Relaxed surfaces of MnGeCa4 (P4/nmm)

Miller indices refer to the conventional cell with roughly a = 4.2 Å, c = 21.3 Å. A slab's termination, or an adsorbate's site, needn't be the most stable one. Unless it was free, the lattice is the bulk crystal's, which may come from another functional.

A (001) slab (8 Ca, 2 Ge and 2 Mn atoms), relaxed in r2SCAN with the first 5 atoms held:
12
Lattice="4.1729 0 0 0 4.1729 0 0 0 34.9444" pbc="T T F"
Ca 1.043 1.043 12.394
Ca 3.13 3.13 14.824
Ca 1.043 1.043 17.329
Ca 3.13 3.13 19.866
Ca 1.043 1.043 22.392
Ca 3.13 3.13 7.553
Ge 1.043 1.043 8.371
Mn 3.13 1.043 9.953
Mn 1.043 3.13 9.953
Ge 3.13 3.13 11.527
Ca 3.13 3.13 24.906
Ca 1.043 1.043 27.408
